Relaxed point defects in CuInMo2O8 (C2/c)

Each is one defect in a periodic cell, named by the atoms that it adds and removes. Nearby atoms may have rearranged, and its site needn't be the most stable one. Unless it was free, the lattice is the bulk crystal's, which may come from another functional.

One O vacancy (Cu8In8Mo16O63, charge +2), loosely relaxed in r2SCAN:
95
Lattice="-0.2101 0 9.8771 9.4478 0 4.9678 0 11.6128 0" pbc="T T T"
In -0.002 7.594 1.215
Mo 2.255 10.537 1.263
O 3.608 3.667 2.011
O 3.493 9.472 1.993
O 3.321 0.584 2.214
O 3.628 6.524 2.214
O 1.387 5.21 2.708
O 1.066 2.219 2.841
O 1.256 11.01 2.758
O 1.256 7.904 2.95
Mo 2.179 1.082 3.698
Cu 4.755 3.914 3.731
Mo 7.002 6.851 3.733
In 4.69 9.843 3.742
Mo 2.371 6.878 3.87
O 3.414 2.162 4.425
O 8.329 2.181 4.494
O 8.246 7.923 4.451
O 3.556 8.005 4.536
O 3.341 5.208 4.653
O 8.102 5.194 4.683
O 8.098 11.004 4.679
O 3.261 11.052 4.701
O 1.192 0.632 5.204
O 6.03 0.553 5.199
O 6.027 6.365 5.239
O 1.258 6.457 5.281
O 5.804 3.578 5.434
O 1.135 3.683 5.419
O 0.982 9.431 5.393
O 5.884 9.435 5.476
In 4.624 1.751 6.164
Cu 9.351 1.781 6.183
Mo 2.378 4.699 6.188
Mo 6.94 4.716 6.202
Cu 4.704 7.63 6.192
Mo 7.13 10.524 6.184
Mo 2.123 10.563 6.195
O 3.513 3.567 6.934
O 8.235 3.644 6.86
O 3.336 9.467 6.923
O 8.283 9.397 6.964
O 8.027 0.569 7.139
O 3.307 6.388 7.114
O 3.187 0.598 7.17
O 8.034 6.378 7.156
O 1.274 5.133 7.727
O 5.967 5.172 7.702
O 1.124 11.027 7.694
O 5.974 11.019 7.681
O 0.919 2.232 7.916
O 5.816 2.151 7.916
O 5.739 7.98 7.901
O 1.066 7.886 7.952
Mo 7.038 1.053 8.638
Cu 4.606 3.923 8.627
In 9.365 3.957 8.639
Mo 2.328 6.826 8.616
In 4.566 9.81 8.648
Mo 2.066 1.071 8.68
Mo 6.919 6.869 8.655
Cu 9.348 9.792 8.656
O 3.261 2.185 9.419
O 8.21 2.172 9.387
O 3.445 7.961 9.421
O 8.133 7.968 9.382
O 3.29 5.161 9.593
O 7.974 5.213 9.597
O 3.15 11.036 9.623
O 7.988 11.006 9.618
O 5.918 0.582 10.148
O 1.074 0.6 10.174
O 1.216 6.251 10.191
O 5.921 6.405 10.168
O 5.657 3.608 10.339
O 0.917 9.389 10.348
O 5.768 9.456 10.404
In 4.514 1.804 11.123
Cu 9.288 1.804 11.12
Mo 6.811 4.74 11.092
Cu 4.688 7.77 11.101
Mo 7.005 10.564 11.119
In 9.249 7.7 11.191
Mo 2.593 5.138 11.305
O 8.044 3.606 11.761
O 8.145 9.446 11.94
O 7.932 0.609 12.075
O 7.928 6.354 12.104
O 5.861 5.185 12.633
O 5.872 11.055 12.623
O 5.718 2.169 12.873
O 5.665 8.018 12.868
In 9.164 3.979 13.489
Mo 6.943 1.061 13.582
Cu 9.254 9.823 13.639

One Cu vacancy (Cu7In8Mo16O64, charge -1), loosely relaxed in r2SCAN:
95
Lattice="-0.2101 0 9.8771 9.4478 0 4.9678 0 11.6128 0" pbc="T T T"
In -0.023 7.629 1.234
Mo 2.261 10.555 1.251
O 3.632 3.621 2.017
O 3.492 9.46 1.973
O 3.343 0.585 2.205
O 3.413 6.422 2.207
O 1.34 5.227 2.744
O 1.284 11.013 2.758
O 1.15 2.254 3.02
O 1.178 7.954 2.986
Mo 2.222 1.074 3.716
In -0.074 3.957 3.663
Cu 4.699 3.979 3.718
Mo 2.409 6.865 3.708
Mo 6.992 6.865 3.726
Cu -0.076 9.803 3.7
In 4.701 9.782 3.718
O 8.251 2.249 4.411
O 3.474 2.121 4.467
O 3.557 7.995 4.49
O 8.222 7.954 4.451
O 3.339 5.203 4.669
O 8.061 5.225 4.688
O 3.302 11.003 4.686
O 8.119 11.012 4.675
O 1.231 0.593 5.225
O 6.058 0.584 5.226
O 1.279 6.401 5.225
O 5.987 6.42 5.225
O 5.771 3.621 5.416
O 1.01 9.424 5.402
O 1.113 3.67 5.451
O 5.91 9.462 5.464
Cu -0.128 1.811 6.172
In 4.652 1.799 6.214
Mo 2.344 4.74 6.177
Mo 6.919 4.75 6.199
In -0.129 7.639 6.172
Cu 4.645 7.627 6.187
Mo 2.167 10.549 6.186
Mo 7.143 10.558 6.185
O 8.121 3.7 6.934
O 3.38 9.443 6.913
O 3.497 3.611 6.953
O 8.285 9.418 6.97
O 3.291 6.407 7.134
O 8.001 6.413 7.148
O 3.232 0.565 7.154
O 8.038 0.553 7.179
O 1.226 5.208 7.702
O 5.925 5.227 7.703
O 1.168 11.007 7.692
O 5.977 11.013 7.683
O 0.95 2.189 7.868
O 5.857 2.151 7.939
O 1.073 7.952 7.922
O 5.734 7.999 7.89
Mo 7.107 1.053 8.633
Mo 2.307 6.868 8.642
Mo 2.082 1.054 8.676
In -0.184 3.956 8.678
Cu 4.594 3.994 8.654
Mo 6.884 6.868 8.668
In 4.594 9.795 8.654
O 3.334 2.148 9.37
O 8.24 2.187 9.439
O 3.454 7.999 9.421
O 8.116 7.952 9.391
O 3.267 5.227 9.608
O 7.965 5.208 9.608
O 3.209 11.011 9.629
O 8.023 11.006 9.618
O 1.151 0.553 10.128
O 5.958 0.566 10.152
O 1.189 6.411 10.162
O 5.899 6.408 10.176
O 0.908 9.419 10.343
O 5.695 3.613 10.355
O 1.073 3.701 10.373
O 5.809 9.445 10.395
In 4.539 1.8 11.094
Mo 6.846 4.741 11.133
Mo 2.273 4.751 11.112
Cu 4.546 7.629 11.121
Mo 7.023 10.549 11.122
O 8.077 3.671 11.857
O 8.178 9.422 11.907
O 7.957 0.593 12.084
O 7.911 6.4 12.086
O 5.851 5.203 12.642
O 5.89 11.002 12.625
O 5.716 2.125 12.842
O 5.634 7.995 12.82
Mo 6.965 1.077 13.592
Cu 9.263 9.807 13.61

One Mo vacancy (Cu8In8Mo15O64, charge -6), loosely relaxed in r2SCAN:
95
Lattice="-0.2101 0 9.8771 9.4478 0 4.9678 0 11.6128 0" pbc="T T T"
In 0.087 7.729 1.145
Cu -0.019 1.903 1.252
Mo 2.263 10.675 1.493
O 3.65 3.629 1.971
O 3.485 9.366 2.019
O 3.372 0.397 2.182
O 3.407 6.443 2.179
O 1.355 5.267 2.744
O 0.957 2.329 2.77
O 1.122 10.752 2.805
O 1.108 7.924 3.014
In 0.041 3.819 3.697
Cu 4.729 3.983 3.683
Mo 2.43 6.901 3.699
Mo 6.985 6.866 3.693
In 4.613 9.905 3.708
O 8.233 7.952 4.404
O 3.551 8.084 4.443
O 8.352 2.181 4.536
O 8.095 5.214 4.636
O 3.447 5.387 4.599
O 8.115 11.024 4.646
O 3.36 3.012 4.831
O 3.452 11.164 4.86
O 6.05 0.607 5.231
O 1.333 6.345 5.207
O 5.997 6.484 5.218
O 5.872 3.645 5.416
O 1.042 9.359 5.409
O 5.896 9.477 5.395
O 1.095 0.464 5.498
O 1.018 3.686 5.602
In 4.445 1.758 6.001
Mo 2.536 4.563 6.023
Mo 2.084 10.731 6.051
Cu -0.102 1.814 6.151
Mo 6.963 4.798 6.167
In -0.044 7.619 6.161
Cu 4.584 7.762 6.187
Mo 7.103 10.57 6.168
O 8.108 3.714 6.943
O 3.352 9.413 6.887
O 8.233 9.393 6.898
O 8.041 0.581 7.125
O 3.359 6.346 7.075
O 8.063 6.489 7.103
O 3.263 0.563 7.216
O 3.55 3.676 7.196
O 1.348 5.15 7.667
O 5.974 5.259 7.713
O 5.987 10.95 7.699
O 5.784 2.072 7.813
O 1.246 10.967 7.824
O 0.944 2.121 7.949
O 1.078 7.853 7.939
O 5.784 8.017 7.895
Mo 6.991 1.033 8.604
In -0.107 3.979 8.561
Mo 2.355 6.748 8.576
Mo 6.919 6.854 8.616
In 4.426 9.8 8.596
Mo 2.09 0.937 8.729
Cu 9.251 9.646 8.691
Cu -0.123 9.792 8.651
Cu 4.617 3.948 8.761
O 3.314 2.108 9.435
O 8.098 2.143 9.431
O 3.493 7.902 9.374
O 8.143 7.95 9.413
O 8.019 5.146 9.578
O 3.278 5.217 9.643
O 3.203 11.043 9.645
O 7.985 10.978 9.6
O 1.184 6.362 10.136
O 1.077 0.571 10.249
O 5.919 0.581 10.168
O 5.941 6.399 10.165
O 1.02 3.695 10.334
O 0.995 9.445 10.333
O 5.706 3.59 10.355
O 5.77 9.467 10.354
Mo 2.222 4.732 11.143
Mo 6.861 4.751 11.092
Cu 4.541 7.661 11.093
Mo 7.001 10.538 11.094
In 4.432 1.724 11.181
O 8.042 3.625 11.871
O 8.171 9.434 11.904
O 7.952 0.612 12.069
O 7.944 6.388 12.051
O 5.846 5.193 12.634
O 5.898 11.018 12.627
O 5.652 8.005 12.783
O 5.701 2.122 12.891
Mo 6.994 1.054 13.591

One Mo vacancy (Cu8In8Mo15O64, charge -4, atomic moments summing to 1.9 μB), loosely relaxed in r2SCAN:
95
Lattice="-0.2101 0 9.8771 9.4478 0 4.9678 0 11.6128 0" pbc="T T T"
In 0.066 7.765 1.182
Mo 2.283 10.674 1.515
O 3.656 3.663 1.943
O 3.486 9.355 2.045
O 3.383 0.392 2.18
O 3.427 6.411 2.216
O 0.936 2.274 2.781
O 1.362 5.242 2.752
O 1.125 10.769 2.806
O 1.141 7.914 3.024
In 0.031 3.822 3.694
Cu 4.74 3.94 3.699
Mo 2.422 6.879 3.716
Mo 6.995 6.863 3.71
In 4.655 9.85 3.709
O 3.651 2.605 4.378
O 8.219 7.946 4.432
O 8.355 2.154 4.527
O 3.566 8.019 4.478
O 8.102 5.218 4.647
O 3.366 5.286 4.687
O 8.151 10.994 4.668
O 3.442 11.073 4.841
O 6.089 0.587 5.199
O 1.287 6.378 5.232
O 5.995 6.452 5.218
O 5.867 3.689 5.376
O 1.02 9.373 5.413
O 5.909 9.467 5.423
O 1.122 0.484 5.5
O 1.123 3.637 5.544
In 4.458 1.726 5.978
Mo 2.091 10.73 6.037
Cu -0.103 1.801 6.152
Mo 2.388 4.725 6.165
Mo 6.969 4.794 6.183
In -0.079 7.658 6.188
Cu 4.578 7.782 6.215
Mo 7.125 10.562 6.168
Cu 9.413 1.918 6.252
O 8.149 3.678 6.881
O 3.32 9.425 6.933
O 8.236 9.396 6.949
O 3.538 3.671 7.007
O 8.028 0.597 7.133
O 3.319 6.416 7.146
O 8.042 6.472 7.105
O 3.271 0.566 7.205
O 1.251 5.221 7.681
O 5.974 5.216 7.707
O 6 10.984 7.696
O 5.783 2.115 7.802
O 1.23 11.021 7.832
O 0.956 2.168 7.95
O 5.758 8.005 7.903
O 1.044 7.912 7.979
Mo 6.97 1.061 8.613
In -0.16 3.948 8.58
Mo 2.34 6.863 8.649
Mo 6.909 6.866 8.627
In 4.438 9.86 8.6
Mo 2.077 0.943 8.72
Cu 4.582 3.902 8.687
Cu 9.253 9.691 8.72
Cu -0.088 9.801 8.66
O 3.334 2.144 9.382
O 8.089 2.168 9.427
O 8.126 7.949 9.411
O 3.488 7.969 9.44
O 8.012 5.145 9.576
O 3.244 5.225 9.609
O 7.984 11.001 9.61
O 3.179 11.072 9.649
O 5.911 0.595 10.155
O 1.2 6.403 10.189
O 5.928 6.387 10.165
O 1.094 0.632 10.271
O 0.997 9.46 10.346
O 5.689 3.602 10.354
O 1.009 3.712 10.35
O 5.77 9.481 10.352
Mo 6.85 4.741 11.076
Mo 2.222 4.754 11.123
Cu 4.546 7.67 11.125
Mo 7.015 10.531 11.093
In 4.394 1.733 11.168
O 8.065 3.627 11.825
O 8.164 9.415 11.911
O 7.978 0.578 12.068
O 7.912 6.385 12.058
O 5.842 5.165 12.645
O 5.927 11.004 12.643
O 5.805 2.102 12.796
O 5.653 7.999 12.804
Mo 6.995 1.03 13.569

One Mo vacancy (Cu8In8Mo15O64, charge -5, atomic moments summing to 0.9 μB), loosely relaxed in r2SCAN:
95
Lattice="-0.2101 0 9.8771 9.4478 0 4.9678 0 11.6128 0" pbc="T T T"
In 0.082 7.731 1.145
Mo 2.266 10.666 1.492
O 3.629 3.614 1.979
O 3.482 9.349 2.011
O 3.395 0.377 2.185
O 3.405 6.428 2.178
O 1.367 5.245 2.749
O 0.923 2.26 2.8
O 1.125 10.752 2.804
O 1.11 7.915 3.009
In 0.047 3.838 3.702
Cu 4.74 3.988 3.691
Mo 2.426 6.899 3.702
Mo 6.988 6.868 3.694
In 4.606 9.901 3.692
O 8.227 7.959 4.404
O 3.55 8.077 4.445
O 8.348 2.186 4.524
O 8.106 5.224 4.634
O 3.45 5.388 4.61
O 8.113 11.035 4.653
O 3.379 3.012 4.821
O 3.444 11.152 4.854
O 6.047 0.61 5.231
O 1.327 6.341 5.203
O 6.009 6.46 5.22
O 5.907 3.633 5.411
O 1.037 9.367 5.405
O 5.888 9.478 5.391
O 1.093 0.473 5.501
O 1.028 3.674 5.591
In 4.447 1.764 6.009
Mo 2.54 4.566 6.025
Mo 2.081 10.736 6.044
Cu -0.103 1.82 6.161
Cu 9.419 1.947 6.247
Mo 6.983 4.79 6.169
In -0.05 7.624 6.154
Cu 4.574 7.762 6.187
Mo 7.086 10.564 6.166
O 8.186 3.693 6.889
O 3.343 9.419 6.892
O 8.226 9.4 6.896
O 8.027 0.591 7.135
O 3.356 6.338 7.078
O 8.071 6.479 7.109
O 3.257 0.566 7.215
O 3.551 3.673 7.192
O 1.349 5.15 7.667
O 5.998 5.228 7.7
O 5.992 10.961 7.7
O 5.787 2.09 7.824
O 1.23 10.988 7.829
O 1.079 7.865 7.928
O 5.779 8.006 7.884
O 0.943 2.131 7.964
Mo 6.99 1.052 8.621
In -0.106 3.991 8.566
Mo 2.342 6.759 8.568
Mo 6.926 6.862 8.616
In 4.421 9.804 8.594
Mo 2.079 0.935 8.727
Cu 4.638 3.946 8.749
Cu 9.244 9.666 8.696
Cu -0.122 9.802 8.656
O 3.313 2.102 9.423
O 8.092 2.17 9.434
O 3.492 7.89 9.372
O 8.138 7.964 9.405
O 3.282 5.2 9.647
O 8.017 5.151 9.578
O 3.177 11.038 9.638
O 7.985 10.995 9.606
O 1.184 6.359 10.13
O 5.916 0.586 10.165
O 5.941 6.395 10.155
O 1.081 0.602 10.278
O 0.989 9.449 10.332
O 5.77 9.472 10.345
O 5.701 3.59 10.363
O 1.005 3.686 10.367
Mo 2.238 4.738 11.131
Mo 6.861 4.749 11.092
Cu 4.533 7.658 11.09
Mo 7 10.532 11.093
In 4.42 1.724 11.174
O 8.046 3.63 11.867
O 8.171 9.432 11.899
O 7.937 6.392 12.049
O 7.947 0.625 12.071
O 5.848 5.188 12.635
O 5.916 11.007 12.637
O 5.649 8 12.786
O 5.701 2.103 12.887
Mo 6.987 1.053 13.587

One In vacancy (Cu8In7Mo16O64, charge -3), loosely relaxed in r2SCAN:
95
Lattice="-0.2101 0 9.8771 9.4478 0 4.9678 0 11.6128 0" pbc="T T T"
Cu -0.027 1.875 1.233
Mo 2.271 10.552 1.243
O 3.606 3.596 2.006
O 3.493 9.454 1.975
O 3.36 6.411 2.125
O 3.347 0.613 2.206
O 1.37 5.208 2.772
O 1.267 11.036 2.76
O 1.059 2.201 2.947
O 1.209 8.05 3.013
Mo 2.317 6.911 3.631
Cu -0.07 9.708 3.648
Mo 2.199 1.05 3.711
In -0.07 4.023 3.715
Cu 4.695 3.96 3.716
In 4.695 9.716 3.717
Mo 7.073 6.912 3.804
O 3.438 2.132 4.44
O 8.18 8.049 4.423
O 8.334 2.2 4.486
O 3.562 7.943 4.468
O 3.381 5.164 4.684
O 8.023 5.208 4.661
O 3.285 11.006 4.662
O 8.125 11.036 4.675
O 1.215 0.606 5.231
O 6.046 0.611 5.226
O 1.263 6.397 5.176
O 6.029 6.411 5.308
O 5.789 3.598 5.425
O 0.996 9.434 5.399
O 1.124 3.691 5.465
O 5.899 9.454 5.458
In 4.642 1.825 6.19
Cu -0.132 1.863 6.17
Mo 2.412 4.772 6.169
Mo 6.91 4.768 6.218
Cu 4.6 7.572 6.207
Mo 7.121 10.549 6.191
Mo 2.152 10.552 6.184
O 8.173 3.679 6.927
O 3.386 9.462 6.897
O 3.492 3.57 6.963
O 8.224 9.519 7.015
O 3.229 0.587 7.128
O 8.059 0.642 7.144
O 3.25 6.363 7.123
O 7.977 6.353 7.223
O 1.207 5.238 7.685
O 5.89 5.164 7.705
O 1.165 11.009 7.699
O 5.966 11.039 7.705
O 5.837 2.145 7.947
O 0.956 2.193 7.876
O 1.06 7.996 7.883
O 5.748 7.978 7.894
Mo 6.979 6.862 8.618
Mo 2.102 1.056 8.654
Mo 7.079 1.055 8.656
Cu 4.591 3.965 8.655
Mo 2.202 6.862 8.694
In 4.59 9.733 8.657
O 3.346 2.145 9.363
O 8.227 2.19 9.433
O 3.432 7.977 9.419
O 8.12 7.994 9.433
O 3.293 5.164 9.605
O 7.975 5.238 9.623
O 3.214 11.039 9.605
O 8.017 11.008 9.612
O 1.202 6.35 10.087
O 1.123 0.644 10.166
O 5.953 0.585 10.182
O 5.93 6.362 10.189
O 5.693 3.572 10.347
O 0.954 9.522 10.298
O 1.01 3.679 10.38
O 5.797 9.463 10.416
In 4.544 1.826 11.12
Mo 2.273 4.767 11.092
Mo 6.77 4.773 11.14
Cu 4.582 7.572 11.103
In 9.315 7.606 11.141
Mo 7.032 10.552 11.127
O 8.061 3.692 11.841
O 8.188 9.433 11.914
O 7.969 0.604 12.078
O 7.916 6.398 12.134
O 5.802 5.163 12.627
O 5.898 11.004 12.65
O 5.617 7.943 12.844
O 5.745 2.13 12.87
Mo 6.985 1.048 13.599
In 9.251 4.023 13.593
Cu 9.253 9.71 13.663

One interstitial O atom (Cu8In8Mo16O65, charge -2), loosely relaxed in r2SCAN:
97
Lattice="-0.2101 0 9.8771 9.4478 0 4.9678 0 11.6128 0" pbc="T T T"
Cu -0.023 1.786 1.221
In -0.01 7.665 1.237
Mo 2.474 10.48 1.308
O 3.609 3.607 1.973
O 3.397 0.526 2.182
O 3.361 6.437 2.182
O 1.332 5.196 2.738
O 1.2 11.252 2.736
O 2.751 9.47 2.794
O 1.054 2.292 2.918
O 0.999 7.808 3.094
In 4.659 9.785 3.581
Cu 0.033 9.882 3.648
Mo 2.119 1.05 3.677
Cu 4.665 3.943 3.687
Mo 2.395 6.864 3.712
Mo 6.989 6.864 3.72
O 3.466 2.151 4.328
O 8.311 2.191 4.51
O 8.207 7.936 4.465
O 3.299 5.168 4.622
O 3.552 7.884 4.606
O 8.042 5.203 4.657
O 8.146 11.005 4.675
O 3.357 11.096 4.751
O 6.07 0.571 5.21
O 1.237 0.675 5.228
O 1.253 6.345 5.241
O 5.984 6.396 5.222
O 5.772 3.605 5.387
O 1.089 9.466 5.396
O 5.897 9.477 5.381
O 1.074 3.631 5.453
In 4.608 1.792 6.089
Mo 2.33 4.721 6.147
Cu -0.12 1.878 6.152
Mo 6.898 4.747 6.179
Cu 4.646 7.624 6.231
In -0.1 7.666 6.152
Mo 7.105 10.532 6.16
Mo 2.248 10.583 6.213
O 3.496 3.595 6.905
O 8.135 3.677 6.905
O 8.283 9.43 6.958
O 3.429 9.504 6.997
O 8.049 0.616 7.112
O 3.217 0.652 7.124
O 3.273 6.334 7.097
O 7.982 6.396 7.127
O 1.201 5.18 7.681
O 5.91 5.189 7.69
O 6.018 10.973 7.697
O 1.169 11.072 7.655
O 5.823 2.107 7.878
O 0.928 2.22 7.88
O 1.072 7.947 7.916
O 5.738 7.996 7.869
Mo 7.078 1.058 8.62
Cu 4.572 3.939 8.622
Mo 2.269 6.801 8.605
Mo 2.093 1.086 8.685
In 9.351 3.997 8.654
Mo 6.881 6.859 8.652
Cu -0.052 9.835 8.7
In 4.617 9.813 8.836
O 3.493 7.852 9.296
O 3.348 2.198 9.377
O 8.182 2.229 9.41
O 8.125 7.894 9.383
O 3.098 11.118 9.463
O 3.219 5.162 9.592
O 7.923 5.199 9.598
O 8.153 11.115 9.599
O 5.961 0.531 10.132
O 1.145 6.378 10.149
O 1.119 0.619 10.161
O 5.869 6.395 10.166
O 5.676 3.588 10.338
O 6.24 9.391 10.253
O 0.992 3.646 10.385
O 1 9.425 10.39
O 3.98 9.616 10.975
In 4.553 1.779 11.101
Mo 2.227 4.727 11.101
Mo 6.794 4.747 11.12
Cu 4.529 7.608 11.084
Mo 7.197 10.567 11.107
O 8.031 3.681 11.855
O 8.33 9.46 11.956
O 8.036 0.656 12.083
O 7.894 6.418 12.076
O 5.806 5.198 12.627
O 5.988 10.965 12.589
O 5.768 2.102 12.833
O 5.623 7.99 12.817
Mo 7.002 1.032 13.576
In 9.239 3.959 13.605

One interstitial Cu atom (Cu9In8Mo16O64, charge +1), loosely relaxed in r2SCAN:
97
Lattice="-0.2101 0 9.8771 9.4478 0 4.9678 0 11.6128 0" pbc="T T T"
Cu 1.192 2.065 1.126
In -0.001 7.596 1.233
Mo 2.307 10.489 1.251
O 3.649 3.63 2.006
O 3.547 9.414 1.972
O 3.364 0.571 2.196
O 3.446 6.431 2.184
O 1.373 5.261 2.734
O 1.326 10.991 2.756
O 1.153 2.253 3.042
O 1.205 7.973 2.979
In -0.029 4.046 3.735
Cu 4.721 3.965 3.718
Mo 2.408 6.872 3.714
Mo 7.04 6.871 3.722
Cu -0.051 9.783 3.68
In 4.724 9.778 3.715
Mo 2.269 1.026 3.761
O 8.303 2.25 4.392
O 3.509 2.108 4.457
O 3.572 7.989 4.479
O 8.239 7.972 4.457
O 3.372 5.196 4.663
O 8.078 5.259 4.698
O 3.318 11.006 4.68
O 8.122 10.988 4.679
O 1.251 0.585 5.238
O 6.086 0.571 5.237
O 1.289 6.385 5.198
O 6.003 6.427 5.251
O 5.805 3.628 5.429
O 1.035 9.402 5.388
O 1.157 3.662 5.476
O 5.898 9.415 5.461
Cu -0.105 1.821 6.172
In 4.684 1.801 6.207
Mo 2.409 4.741 6.18
Mo 6.87 4.854 6.199
In -0.105 7.619 6.171
Cu 4.658 7.658 6.187
Mo 2.179 10.514 6.183
Mo 7.14 10.486 6.181
Cu 8.257 2.054 6.305
O 3.413 9.439 6.902
O 3.534 3.597 6.967
O 8.171 3.816 6.977
O 8.292 9.372 6.961
O 3.262 0.565 7.145
O 3.321 6.419 7.102
O 8.117 0.454 7.206
O 8 6.443 7.176
O 1.273 5.241 7.681
O 5.909 5.251 7.721
O 1.19 10.982 7.684
O 6.021 10.999 7.687
O 5.885 2.128 7.941
O 0.974 2.17 7.869
O 1.104 7.985 7.898
O 5.752 8.012 7.905
Mo 2.124 1.026 8.617
In -0.18 4.047 8.609
Mo 2.335 6.899 8.612
Mo 7.109 1.028 8.695
Cu 4.622 3.968 8.654
Mo 6.905 6.9 8.697
Cu -0.158 9.782 8.66
In 4.619 9.794 8.654
O 3.349 2.123 9.373
O 8.265 2.168 9.44
O 3.485 8.011 9.407
O 8.132 7.985 9.415
O 7.968 5.242 9.63
O 3.332 5.252 9.588
O 3.216 10.995 9.624
O 8.049 10.982 9.627
O 1.118 0.456 10.105
O 1.238 6.443 10.135
O 5.975 0.565 10.166
O 5.918 6.418 10.208
O 5.706 3.599 10.344
O 1.073 3.817 10.332
O 0.943 9.374 10.35
O 5.825 9.443 10.408
In 4.556 1.803 11.105
Mo 6.831 4.742 11.133
Mo 2.373 4.857 11.112
Cu 4.585 7.652 11.12
Mo 7.061 10.515 11.126
O 8.084 3.664 11.833
O 8.204 9.4 11.921
O 7.987 0.586 12.07
O 7.948 6.385 12.113
O 5.866 5.194 12.65
O 5.923 11.007 12.634
O 5.666 7.989 12.832
O 5.734 2.11 12.854
Mo 6.971 1.027 13.55

One interstitial Mo atom (Cu8In8Mo17O64, charge +6), loosely relaxed in r2SCAN:
97
Lattice="-0.2101 0 9.8771 9.4478 0 4.9678 0 11.6128 0" pbc="T T T"
Cu 0.026 1.919 1.233
Mo 1.951 10.605 1.225
O 3.542 9.663 1.962
O 3.498 0.679 2.141
O 3.57 3.762 2.138
O 3.352 6.449 2.188
O 1.268 5.266 2.697
O 1.174 10.96 2.78
O 1.082 2.116 2.93
O 1.168 8.003 2.962
In -0.079 4.003 3.704
Mo 2.349 6.845 3.677
Mo 6.982 6.88 3.744
Cu -0.077 9.613 3.699
Mo 2.229 1.059 3.793
Mo 7.164 1.086 3.83
Cu 4.705 4.128 3.77
In 4.618 9.569 3.961
O 3.436 2.158 4.445
O 8.36 2.176 4.514
O 8.207 7.978 4.453
O 3.51 7.886 4.571
O 3.222 10.999 4.609
O 8.098 10.995 4.637
O 3.296 5.181 4.675
O 8.097 5.257 4.735
O 1.237 6.312 5.165
O 6.03 6.391 5.235
O 1.213 0.638 5.261
O 6.049 0.626 5.253
O 1.104 3.59 5.442
O 5.807 3.634 5.375
O 0.979 9.4 5.429
O 5.934 9.471 5.564
In 4.649 1.934 6.187
Mo 2.312 4.707 6.158
Mo 6.981 4.714 6.219
Cu 4.645 7.382 6.189
In -0.097 7.502 6.174
In 9.388 7.5 6.198
Mo 2.1 10.542 6.168
Mo 7.189 10.542 6.206
O 3.361 9.471 6.809
O 8.188 3.591 6.931
O 8.313 9.4 6.942
O 3.484 3.623 6.994
O 3.245 0.625 7.12
O 8.081 0.643 7.115
O 3.263 6.385 7.138
O 8.051 6.317 7.213
O 1.202 5.248 7.643
O 5.997 5.185 7.702
O 1.195 10.991 7.741
O 5.778 7.895 7.807
O 6.07 11.001 7.766
O 0.935 2.173 7.859
O 5.853 2.163 7.935
O 1.085 7.974 7.92
In 4.666 9.578 8.421
Mo 2.131 1.084 8.542
Mo 7.064 1.061 8.581
In -0.184 4.059 8.643
Cu 4.587 4.13 8.606
Mo 2.307 6.874 8.629
Mo 6.94 6.854 8.698
O 3.271 2.116 9.405
O 3.494 7.978 9.437
O 8.116 8.011 9.418
O 8.203 2.118 9.454
O 3.209 5.196 9.599
O 3.35 10.93 9.62
O 8.123 10.963 9.594
O 8.026 5.273 9.677
O 1.167 6.369 10.119
O 1.155 0.526 10.19
O 5.792 0.676 10.233
O 5.732 3.763 10.241
O 5.939 6.45 10.186
O 0.846 9.342 10.315
O 1.017 3.618 10.382
O 5.752 9.668 10.413
Cu 9.268 1.915 11.141
In 4.544 2.323 11.123
Mo 2.185 4.783 11.085
Cu 4.539 7.572 11.119
Mo 7.342 10.604 11.144
Mo 4.539 11.04 11.134
Mo 6.902 4.788 11.169
O 8.07 3.623 11.871
O 8.236 9.34 11.932
O 7.924 0.526 12.062
O 7.916 6.373 12.135
O 5.73 10.928 12.637
O 5.874 5.202 12.654
O 5.807 2.116 12.849
O 5.584 7.984 12.81
Cu 9.259 9.674 13.609
